Relaxed structures: Pbcn V2C(110) on Fm-3m Al(111)

2 cells of V2C(110) on 11 of Al(111), with [1-10] along [2-31]; the film is strained by +4.4% and −1.0% in the plane and −0.9% along its normal. The learned potential PET-MAD placed the film on the substrate, for up to three pairs of terminations. DFT then relaxed up to 6 Å on each side of the interface, with the rest of the substrate held and the rest of the film rigid, and the same atoms of each slab alone.

The interface (66 Al, 32 C and 64 V atoms), relaxed in r2SCAN+rVV10:
162
Lattice="-1.4063 7.3076 0 -9.8444 -2.4359 0 0 0 40.32" pbc="T T F"
Al -8.44 -1.633 6.922
Al -9.846 0.803 6.922
Al -7.034 0.803 6.922
Al -4.221 0.803 6.922
Al -1.408 0.803 6.922
Al -8.44 3.239 6.922
Al -5.627 3.239 6.922
Al -2.814 3.239 6.922
Al -7.034 5.675 6.922
Al -4.221 5.675 6.922
Al -1.408 5.675 6.922
Al -9.843 -0.816 9.241
Al -7.03 -0.816 9.241
Al -4.217 -0.816 9.241
Al -8.437 1.62 9.241
Al -5.624 1.62 9.241
Al -2.811 1.62 9.241
Al -9.843 4.056 9.241
Al -7.03 4.056 9.241
Al -4.217 4.056 9.241
Al -1.405 4.056 9.241
Al -2.811 6.492 9.241
Al -8.438 0 11.537
Al -5.625 0 11.537
Al -2.813 0 11.537
Al 0 0 11.537
Al -9.844 2.436 11.537
Al -7.032 2.436 11.537
Al -4.219 2.436 11.537
Al -1.406 2.436 11.537
Al -8.438 4.872 11.537
Al -5.625 4.872 11.537
Al -2.813 4.872 11.537
Al -8.438 -1.624 13.834
Al -9.844 0.812 13.834
Al -7.032 0.812 13.834
Al -4.219 0.812 13.834
Al -1.406 0.812 13.834
Al -8.438 3.248 13.834
Al -5.625 3.248 13.834
Al -2.813 3.248 13.834
Al -7.032 5.684 13.834
Al -4.219 5.684 13.834
Al -1.406 5.684 13.834
Al -4.22 -0.814 16.135
Al -8.467 1.605 16.106
Al -5.562 1.575 16.061
Al -2.755 1.613 16.131
Al -9.85 4.047 16.146
Al -7.055 4.067 16.128
Al -4.167 4.052 16.055
Al -2.866 6.481 16.14
Al -7.029 -0.821 16.208
Al -1.389 4.054 16.243
Al -9.832 -0.783 16.298
Al -6.861 2.276 18.188
Al -5.484 4.79 18.236
Al -4.108 2.535 18.259
Al -1.603 7.103 18.315
Al -2.894 0.039 18.613
Al -9.875 2.345 18.56
Al -7.709 -0.826 18.818
Al -10.191 -0.339 19.63
Al -2.936 4.88 19.617
Al -7.639 4.237 19.714
Al -5.456 0.768 19.859
V -8.074 1.471 20.292
V -10.161 4.291 20.437
V -2.858 2.159 20.458
V -5.462 5.884 20.514
V -1.639 0.097 21.188
V -10.631 1.853 21.22
V -5.592 3.145 21.162
V -6.645 -1.041 21.284
V -9.303 -0.602 22.096
C -8.836 1.433 22.092
C -3.875 2.653 22.08
C -9.493 5.109 22.137
V -4.346 0.65 22.22
V -8.342 3.449 22.166
V -3.439 4.652 22.179
C -4.525 6.334 22.168
V -7.021 1.208 22.943
C -6.518 3.212 22.948
C -5.871 -0.451 23.021
C -0.93 0.738 22.97
V -2.098 2.402 23
C -1.63 4.412 23.011
V -10.966 4.019 23.064
V -6.041 5.248 23.084
V -9.705 1.6 23.844
V -4.779 2.837 23.844
V -7.292 -1.604 23.867
V -2.348 -0.375 23.875
V -9.993 -0.984 24.74
V -7.477 3.428 24.738
V -5.07 0.241 24.758
V -2.57 4.659 24.752
C -8.242 -1.363 25.628
C -3.317 -0.147 25.634
V -7.757 0.657 25.577
V -2.834 1.872 25.573
C -8.927 2.304 25.616
C -4.011 3.522 25.621
V -10.152 3.897 25.56
V -5.237 5.116 25.572
C -6 0.391 26.492
C -1.078 1.609 26.492
C -6.699 4.032 26.492
C -1.777 5.25 26.492
V -10.382 1.223 26.551
V -5.46 2.441 26.551
V -7.901 5.675 26.556
V -2.978 6.893 26.556
V -9.177 -1.186 27.372
V -4.255 0.032 27.372
V -8.133 2.889 27.369
V -3.211 4.106 27.369
V -10.842 3.519 28.249
V -5.92 4.737 28.249
V -6.957 0.669 28.25
V -2.035 1.887 28.25
C -8.382 -0.492 29.111
C -3.459 0.726 29.111
V -9.614 1.101 29.079
V -4.692 2.319 29.079
C -9.085 3.144 29.108
C -4.162 4.362 29.108
V -8.609 5.167 29.069
V -3.687 6.385 29.069
C -6.141 1.259 29.999
C -1.218 2.477 29.999
C -6.886 4.929 30.002
C -1.964 6.146 30.002
V -9.828 -1.566 30.055
V -4.906 -0.348 30.055
V -7.354 2.888 30.058
V -2.432 4.106 30.058
V -7.573 0.124 30.843
V -2.651 1.342 30.843
V -10.051 3.35 30.838
V -5.129 4.568 30.838
V -10.284 0.647 31.82
V -5.362 1.865 31.82
V -7.779 5.089 31.833
V -2.857 6.307 31.833
V -8.967 -1.685 32.531
V -4.044 -0.467 32.531
V -8.137 2.34 32.498
V -3.215 3.558 32.498
C -8.512 0.322 32.679
C -3.59 1.54 32.679
C -9.266 3.963 32.675
C -4.344 5.181 32.675
V -6.689 0.194 33.323
V -1.767 1.412 33.323
V -10.883 2.969 33.276
V -5.961 4.186 33.276
C -6.462 2.192 33.431
C -1.54 3.409 33.431
C -6.917 5.926 33.441
C -1.994 7.144 33.441

The strained slab of Pbcn V2C(110) alone (32 C and 64 V atoms), relaxed in r2SCAN+rVV10:
96
Lattice="-1.4063 7.3076 0 -9.8444 -2.4359 0 0 0 25.92" pbc="T T F"
V -7.329 1.126 6.563
V -2.406 2.344 6.563
V -10.554 4.399 6.553
V -5.631 5.617 6.553
V -10.611 1.918 7.238
V -5.689 3.136 7.238
V -6.585 -0.992 7.273
V -1.663 0.226 7.273
C -8.82 1.477 7.849
C -3.898 2.695 7.849
V -9.346 -0.553 7.922
V -4.424 0.665 7.922
V -8.313 3.492 7.915
V -3.391 4.709 7.915
C -9.464 5.175 7.991
C -4.542 6.393 7.991
V -7.045 1.234 8.861
V -2.123 2.452 8.861
C -6.542 3.27 8.943
V -10.922 4.079 8.933
C -1.62 4.488 8.943
V -6 5.297 8.933
C -5.874 -0.425 8.983
C -0.952 0.793 8.983
V -9.64 1.622 9.744
V -4.718 2.84 9.744
V -7.317 -1.621 9.795
V -2.394 -0.403 9.795
V -9.986 -0.958 10.663
V -5.064 0.26 10.663
V -7.505 3.461 10.655
V -2.583 4.679 10.655
C -8.239 -1.346 11.55
C -3.317 -0.128 11.55
V -7.765 0.677 11.521
V -2.843 1.895 11.521
C -8.943 2.324 11.53
C -4.02 3.542 11.53
V -10.17 3.916 11.501
V -5.248 5.133 11.501
C -6.003 0.407 12.406
C -1.081 1.625 12.406
C -6.702 4.048 12.406
C -1.78 5.265 12.406
V -10.386 1.239 12.465
V -5.463 2.457 12.465
V -7.904 5.691 12.47
V -2.982 6.909 12.47
V -9.18 -1.17 13.286
V -4.258 0.048 13.286
V -8.136 2.904 13.283
V -3.214 4.122 13.283
V -6.961 0.684 14.165
V -2.038 1.903 14.165
V -10.845 3.535 14.163
V -5.923 4.753 14.163
C -8.385 -0.476 15.026
C -3.463 0.742 15.026
V -9.617 1.117 14.993
V -4.695 2.334 14.993
C -9.088 3.16 15.022
C -4.166 4.378 15.022
V -8.612 5.183 14.983
V -3.69 6.401 14.983
C -6.144 1.275 15.913
C -1.222 2.493 15.913
C -6.889 4.944 15.916
C -1.967 6.162 15.916
V -9.832 -1.55 15.969
V -4.909 -0.332 15.969
V -7.357 2.904 15.972
V -2.435 4.122 15.972
V -7.577 0.14 16.758
V -2.654 1.358 16.758
V -10.054 3.366 16.752
V -5.132 4.584 16.752
V -10.287 0.663 17.734
V -5.365 1.881 17.734
V -7.782 5.105 17.747
V -2.86 6.323 17.747
V -8.97 -1.669 18.445
V -4.048 -0.451 18.445
V -8.14 2.356 18.412
V -3.218 3.573 18.412
C -8.515 0.338 18.593
C -3.593 1.556 18.593
C -9.269 3.978 18.589
C -4.347 5.196 18.589
V -6.693 0.21 19.238
V -1.771 1.428 19.238
V -10.886 2.984 19.191
V -5.964 4.202 19.191
C -6.466 2.207 19.345
C -1.543 3.425 19.345
C -6.92 5.941 19.355
C -1.998 7.159 19.355

The interface (66 Al, 32 C and 64 V atoms), relaxed in r2SCAN+rVV10:
162
Lattice="-1.4063 7.3076 0 -9.8444 -2.4359 0 0 0 40.32" pbc="T T F"
Al -8.44 -1.633 6.937
Al -9.846 0.803 6.937
Al -7.034 0.803 6.937
Al -4.221 0.803 6.937
Al -1.408 0.803 6.937
Al -8.44 3.239 6.937
Al -5.627 3.239 6.937
Al -2.814 3.239 6.937
Al -7.034 5.675 6.937
Al -4.221 5.675 6.937
Al -1.408 5.675 6.937
Al -9.843 -0.816 9.256
Al -7.03 -0.816 9.256
Al -4.217 -0.816 9.256
Al -8.437 1.62 9.256
Al -5.624 1.62 9.256
Al -2.811 1.62 9.256
Al -9.843 4.056 9.256
Al -7.03 4.056 9.256
Al -4.217 4.056 9.256
Al -1.405 4.056 9.256
Al -2.811 6.492 9.256
Al -8.438 0 11.552
Al -5.625 0 11.552
Al -2.813 0 11.552
Al 0 0 11.552
Al -9.844 2.436 11.552
Al -7.032 2.436 11.552
Al -4.219 2.436 11.552
Al -1.406 2.436 11.552
Al -8.438 4.872 11.552
Al -5.625 4.872 11.552
Al -2.813 4.872 11.552
Al -8.438 -1.624 13.849
Al -9.844 0.812 13.849
Al -7.032 0.812 13.849
Al -4.219 0.812 13.849
Al -1.406 0.812 13.849
Al -8.438 3.248 13.849
Al -5.625 3.248 13.849
Al -2.813 3.248 13.849
Al -7.032 5.684 13.849
Al -4.219 5.684 13.849
Al -1.406 5.684 13.849
Al -5.666 1.607 16.116
Al -2.754 1.594 16.077
Al -7.004 4.046 16.107
Al -9.914 4.06 16.144
Al -4.248 4.054 16.134
Al -1.361 4.068 16.081
Al -2.813 6.522 16.114
Al -9.791 -0.805 16.167
Al -4.216 -0.812 16.243
Al -7.028 -0.775 16.276
Al -8.422 1.642 16.308
Al -4.085 2.165 18.222
Al -8.504 4.621 18.228
Al -2.751 4.873 18.192
Al -1.358 2.607 18.298
Al -9.784 -2.323 18.707
Al -7.016 2.264 18.688
Al -4.837 -0.911 18.865
Al -7.347 -0.427 19.572
Al -2.48 0.535 19.646
Al -9.903 2.513 19.643
Al -4.91 4.127 19.696
V -9.988 -0.089 20.521
V -5.128 1.363 20.469
V -7.46 4.365 20.498
V -2.579 5.771 20.547
V -2.84 2.921 21.186
V -7.815 1.656 21.296
V -10.133 4.921 21.259
C -8.247 -0.355 21.365
C -3.389 0.96 21.394
C -8.924 3.327 21.37
C -3.964 4.619 21.404
V -5.24 6.215 21.365
V -6.5 -0.582 22.245
C -6.054 1.459 22.218
C -1.112 2.666 22.199
C -6.706 5.078 22.22
C -1.764 6.335 22.24
V -1.611 0.661 22.269
V -10.398 2.267 22.265
V -5.437 3.516 22.287
V -9.205 -0.15 23.103
V -4.324 1.107 23.111
V -8.122 3.949 23.117
V -3.176 5.186 23.136
V -6.988 1.72 23.968
V -2.055 2.945 23.955
V -10.872 4.606 23.97
V -5.952 5.826 23.97
V -7.236 -1.069 24.788
V -2.317 0.159 24.79
C -8.42 0.579 24.845
C -3.495 1.808 24.843
V -9.652 2.176 24.784
V -4.725 3.4 24.801
C -9.126 4.217 24.846
C -4.205 5.442 24.85
C -5.487 -1.333 25.715
C -0.565 -0.115 25.715
C -6.186 2.308 25.715
C -1.264 3.526 25.715
V -9.869 -0.501 25.774
V -4.947 0.717 25.774
V -7.388 3.952 25.779
V -2.466 5.169 25.779
V -7.62 1.165 26.592
V -2.698 2.383 26.592
V -10.071 4.398 26.595
V -5.148 5.616 26.595
V -6.444 -1.055 27.474
V -1.522 0.163 27.474
V -10.329 1.796 27.472
V -5.407 3.014 27.472
V -9.118 -0.611 28.291
V -4.196 0.607 28.291
V -8.087 3.463 28.287
V -3.165 4.681 28.287
C -9.286 5.107 28.35
C -4.364 6.325 28.35
C -8.581 1.44 28.35
C -3.659 2.658 28.35
C -5.653 -0.467 29.211
C -0.731 0.751 29.211
C -6.354 3.208 29.216
C -1.431 4.426 29.216
V -6.846 1.183 29.279
V -1.924 2.401 29.279
V -10.74 4.034 29.269
V -5.817 5.252 29.269
V -7.095 -1.594 30.089
V -2.173 -0.376 30.089
V -9.519 1.645 30.091
V -4.597 2.863 30.091
V -9.821 -1.06 30.967
V -4.899 0.158 30.967
V -7.255 3.416 30.977
V -2.333 4.634 30.977
C -8.032 -1.391 31.823
C -3.11 -0.174 31.823
C -8.738 2.267 31.832
C -3.816 3.485 31.832
V -7.587 0.624 31.891
V -2.665 1.841 31.891
V -9.926 3.892 31.939
V -5.003 5.11 31.939
V -10.309 1.168 32.553
V -5.387 2.386 32.553
V -7.609 5.697 32.626
V -2.687 6.915 32.626
C -5.861 0.412 32.873
C -0.939 1.63 32.873
C -6.468 4.068 32.877
C -1.546 5.285 32.877
V -9.009 -1.103 33.433
V -4.087 0.115 33.433
V -7.95 3.012 33.421
V -3.028 4.23 33.421

The strained slab of Pbcn V2C(110) alone (32 C and 64 V atoms), relaxed in r2SCAN+rVV10:
96
Lattice="-1.4063 7.3076 0 -9.8444 -2.4359 0 0 0 25.92" pbc="T T F"
V -10.01 0.197 6.566
V -5.088 1.416 6.566
V -7.561 4.489 6.569
V -2.639 5.708 6.569
C -8.225 -0.173 7.07
C -3.303 1.046 7.07
C -9.049 3.447 7.085
C -4.127 4.666 7.085
V -7.882 1.809 7.404
V -2.96 3.028 7.404
V -10.101 5.146 7.472
V -5.179 6.364 7.473
V -6.526 -0.441 8.1
V -1.604 0.777 8.099
V -10.456 2.394 8.11
V -5.534 3.612 8.11
C -6.058 1.58 8.191
C -1.135 2.798 8.191
C -6.742 5.234 8.153
C -1.82 6.452 8.153
V -9.187 -0.007 9.018
V -4.265 1.211 9.018
V -8.209 4.074 8.998
V -3.287 5.292 8.998
V -6.975 1.718 9.912
V -2.053 2.936 9.911
V -10.877 4.605 9.892
V -5.955 5.823 9.892
V -7.232 -1.052 10.693
V -2.31 0.165 10.693
V -9.637 2.2 10.699
V -4.715 3.418 10.699
C -8.415 0.596 10.786
C -3.493 1.814 10.786
C -9.118 4.231 10.775
C -4.196 5.449 10.775
C -5.48 -1.309 11.642
C -0.558 -0.091 11.642
C -6.18 2.332 11.642
C -1.257 3.55 11.642
V -9.863 -0.477 11.701
V -4.941 0.741 11.701
V -7.381 3.975 11.706
V -2.459 5.193 11.706
V -7.613 1.188 12.519
V -2.691 2.406 12.519
V -10.064 4.422 12.522
V -5.142 5.64 12.522
V -6.438 -1.031 13.4
V -1.516 0.186 13.4
V -10.322 1.819 13.399
V -5.4 3.037 13.399
V -9.111 -0.588 14.218
V -4.189 0.63 14.218
V -8.08 3.487 14.213
V -3.158 4.705 14.213
C -8.574 1.463 14.277
C -3.652 2.681 14.277
C -9.279 5.13 14.277
C -4.357 6.348 14.277
C -5.647 -0.443 15.138
C -0.724 0.775 15.138
C -6.347 3.232 15.143
C -1.425 4.45 15.143
V -6.84 1.207 15.205
V -1.918 2.425 15.205
V -10.733 4.058 15.196
V -5.811 5.275 15.196
V -7.088 -1.57 16.016
V -2.166 -0.352 16.016
V -9.512 1.669 16.018
V -4.59 2.887 16.018
V -9.815 -1.036 16.893
V -4.893 0.182 16.893
V -7.248 3.44 16.903
V -2.326 4.658 16.903
C -8.025 -1.368 17.75
C -3.103 -0.15 17.75
V -7.58 0.647 17.818
V -2.658 1.865 17.818
C -8.731 2.291 17.759
C -3.809 3.509 17.759
V -9.919 3.916 17.866
V -4.997 5.134 17.866
V -10.303 1.192 18.479
V -5.38 2.409 18.479
V -7.602 5.72 18.552
V -2.68 6.938 18.552
C -5.854 0.436 18.8
C -0.932 1.654 18.8
C -6.462 4.091 18.804
C -1.539 5.309 18.804
V -7.943 3.036 19.348
V -3.021 4.254 19.348
V -9.002 -1.079 19.36
V -4.08 0.139 19.36

The interface (66 Al, 32 C and 64 V atoms), relaxed in r2SCAN+rVV10:
162
Lattice="-1.4063 7.3076 0 -9.8444 -2.4359 0 0 0 40.32" pbc="T T F"
Al -8.44 -1.633 6.959
Al -9.846 0.803 6.959
Al -7.034 0.803 6.959
Al -4.221 0.803 6.959
Al -1.408 0.803 6.959
Al -8.44 3.239 6.959
Al -5.627 3.239 6.959
Al -2.814 3.239 6.959
Al -7.034 5.675 6.959
Al -4.221 5.675 6.959
Al -1.408 5.675 6.959
Al -9.843 -0.816 9.278
Al -7.03 -0.816 9.278
Al -4.217 -0.816 9.278
Al -8.437 1.62 9.278
Al -5.624 1.62 9.278
Al -2.811 1.62 9.278
Al -9.843 4.056 9.278
Al -7.03 4.056 9.278
Al -4.217 4.056 9.278
Al -1.405 4.056 9.278
Al -2.811 6.492 9.278
Al -8.438 0 11.574
Al -5.625 0 11.574
Al -2.813 0 11.574
Al 0 0 11.574
Al -9.844 2.436 11.574
Al -7.032 2.436 11.574
Al -4.219 2.436 11.574
Al -1.406 2.436 11.574
Al -8.438 4.872 11.574
Al -5.625 4.872 11.574
Al -2.813 4.872 11.574
Al -8.438 -1.624 13.87
Al -9.844 0.812 13.87
Al -7.032 0.812 13.87
Al -4.219 0.812 13.87
Al -1.406 0.812 13.87
Al -8.438 3.248 13.87
Al -5.625 3.248 13.87
Al -2.813 3.248 13.87
Al -7.032 5.684 13.87
Al -4.219 5.684 13.87
Al -1.406 5.684 13.87
Al -2.826 1.617 16.136
Al -1.39 4.016 16.069
Al -4.122 4.074 16.055
Al -7.002 4.184 16.128
Al -2.714 6.476 16.118
Al -9.687 -0.777 16.16
Al -9.714 4.185 16.212
Al -5.569 1.605 16.279
Al -8.32 1.603 16.353
Al -4.031 -0.835 16.654
Al -6.504 -0.518 17.733
Al -1.313 0.88 18.173
Al -10.33 2.569 18.224
Al -5.477 3.742 18.211
Al -3.195 5.377 18.639
Al -8.991 0.186 18.737
Al -4 1.44 18.722
Al -8.096 4.14 18.659
Al -6.665 1.809 19.65
Al -5.754 6.11 19.628
Al -1.778 3.139 19.716
Al -10.625 4.813 19.725
V -7.014 -0.909 20.401
C -3.915 5.664 20.537
V -2.111 0.349 20.574
C -8.161 0.764 20.558
C -3.251 2.023 20.59
V -9.303 2.388 20.573
V -4.412 3.642 20.558
C -8.803 4.399 20.555
C -5.272 -1.078 21.422
C -5.919 2.563 21.43
V -9.614 -0.27 21.516
C -0.326 0.12 21.475
V -4.72 0.962 21.486
C -0.973 3.776 21.462
V -7.071 4.224 21.5
V -2.169 5.425 21.491
V -7.338 1.415 22.314
V -2.414 2.648 22.332
V -9.807 4.636 22.312
V -4.904 5.875 22.291
V -6.207 -0.785 23.183
V -1.282 0.422 23.201
V -10.071 2.093 23.198
V -5.154 3.308 23.187
V -8.868 -0.34 23.986
V -3.943 0.875 23.98
V -7.843 3.726 23.983
V -2.927 4.941 23.978
C -8.323 1.705 24.058
C -3.411 2.922 24.063
C -9.037 5.378 24.057
C -4.119 6.586 24.055
C -5.399 -0.203 24.925
C -0.474 1.012 24.932
C -6.103 3.469 24.926
C -1.185 4.686 24.93
V -6.579 1.449 24.986
V -1.661 2.663 24.984
V -10.491 4.29 24.986
V -5.575 5.511 24.981
V -6.825 -1.357 25.803
V -1.902 -0.139 25.803
V -9.275 1.877 25.806
V -4.353 3.095 25.806
V -9.534 -0.726 26.683
V -4.611 0.492 26.683
V -7.055 3.731 26.684
V -2.133 4.949 26.684
V -7.292 0.942 27.497
V -2.369 2.16 27.497
V -9.729 4.175 27.502
V -4.807 5.393 27.502
C -7.785 -1.082 27.561
C -2.863 0.136 27.561
C -8.491 2.586 27.56
C -3.568 3.804 27.56
C -5.56 0.686 28.428
C -0.638 1.904 28.428
C -6.257 4.329 28.438
C -1.335 5.546 28.438
V -6.043 -1.34 28.454
V -1.121 -0.122 28.454
V -9.95 1.513 28.451
V -5.028 2.731 28.451
V -8.739 -0.908 29.295
V -3.817 0.31 29.295
V -7.679 3.178 29.292
V -2.757 4.396 29.292
V -6.455 0.946 30.194
V -1.532 2.164 30.194
V -10.446 3.792 30.219
V -5.524 5.01 30.219
C -7.923 -0.218 30.975
C -3.001 1 30.975
V -9.185 1.372 31.031
V -4.263 2.59 31.031
C -8.645 3.401 31.001
C -3.723 4.619 31.001
V -8.161 5.431 31.056
V -3.239 6.649 31.056
V -9.354 -1.306 32.022
V -4.432 -0.088 32.022
C -5.721 1.503 32.028
C -0.799 2.721 32.028
V -6.911 3.17 32.027
V -1.989 4.388 32.027
C -6.393 5.188 32.103
C -1.47 6.406 32.103
V -7.206 0.344 32.69
V -2.284 1.562 32.69
V -9.501 3.546 32.72
V -4.578 4.764 32.72
V -9.486 1.115 33.4
V -4.564 2.333 33.4
V -7.882 5.493 33.403
V -2.959 6.711 33.403

The strained slab of Pbcn V2C(110) alone (32 C and 64 V atoms), relaxed in r2SCAN+rVV10:
96
Lattice="-1.4063 7.3076 0 -9.8444 -2.4359 0 0 0 25.92" pbc="T T F"
C -8.237 0.713 6.571
C -3.315 1.931 6.571
C -8.636 4.438 6.571
C -3.713 5.656 6.571
V -7.054 -0.824 6.751
V -2.132 0.394 6.75
V -9.163 2.502 6.753
V -4.241 3.72 6.753
C -5.186 -0.965 7.329
C -0.264 0.253 7.329
C -5.885 2.7 7.329
C -0.963 3.918 7.329
V -9.69 -0.154 7.486
V -4.768 1.063 7.486
V -6.98 4.346 7.497
V -2.058 5.564 7.497
V -7.357 1.576 8.124
V -2.434 2.794 8.124
V -9.761 4.79 8.139
V -4.839 6.008 8.139
V -6.16 -0.78 9.156
V -1.237 0.438 9.156
V -9.981 2.127 9.153
V -5.058 3.345 9.153
V -8.805 -0.295 9.94
V -3.883 0.923 9.94
C -8.237 1.741 9.999
C -3.314 2.959 9.999
V -7.77 3.771 9.957
V -2.848 4.989 9.957
C -8.986 5.4 10.007
C -4.064 6.618 10.007
C -5.327 -0.16 10.877
C -0.404 1.058 10.877
V -6.5 1.494 10.921
V -1.577 2.712 10.921
C -6.031 3.508 10.881
V -10.43 4.336 10.932
C -1.109 4.726 10.881
V -5.507 5.554 10.932
V -6.749 -1.317 11.757
V -1.827 -0.099 11.757
V -9.2 1.916 11.76
V -4.278 3.134 11.76
V -9.458 -0.686 12.636
V -4.536 0.532 12.636
V -6.98 3.771 12.638
V -2.058 4.989 12.638
C -7.71 -1.042 13.515
C -2.788 0.176 13.515
V -7.216 0.982 13.451
V -2.294 2.2 13.451
C -8.415 2.625 13.514
C -3.493 3.843 13.514
V -9.654 4.215 13.456
V -4.731 5.433 13.456
V -5.968 -1.3 14.408
V -1.046 -0.082 14.408
C -5.485 0.725 14.381
V -9.874 1.552 14.405
C -0.563 1.943 14.381
V -4.952 2.77 14.405
C -6.182 4.368 14.391
C -1.26 5.586 14.391
V -8.664 -0.869 15.249
V -3.742 0.349 15.249
V -7.604 3.218 15.245
V -2.682 4.436 15.245
V -6.379 0.985 16.147
V -1.457 2.204 16.147
V -10.37 3.832 16.172
V -5.448 5.05 16.172
C -7.848 -0.178 16.929
C -2.925 1.04 16.929
V -9.11 1.412 16.984
V -4.188 2.63 16.984
C -8.57 3.441 16.954
C -3.648 4.659 16.954
V -8.086 5.47 17.009
V -3.164 6.688 17.009
V -9.279 -1.267 17.975
V -4.357 -0.049 17.975
C -5.646 1.543 17.982
C -0.724 2.761 17.982
V -6.835 3.21 17.981
V -1.913 4.428 17.981
C -6.317 5.228 18.057
C -1.395 6.446 18.057
V -7.131 0.384 18.644
V -2.209 1.602 18.644
V -9.425 3.586 18.674
V -4.503 4.804 18.674
V -9.411 1.155 19.354
V -4.489 2.373 19.354
V -7.806 5.532 19.356
V -2.884 6.75 19.356
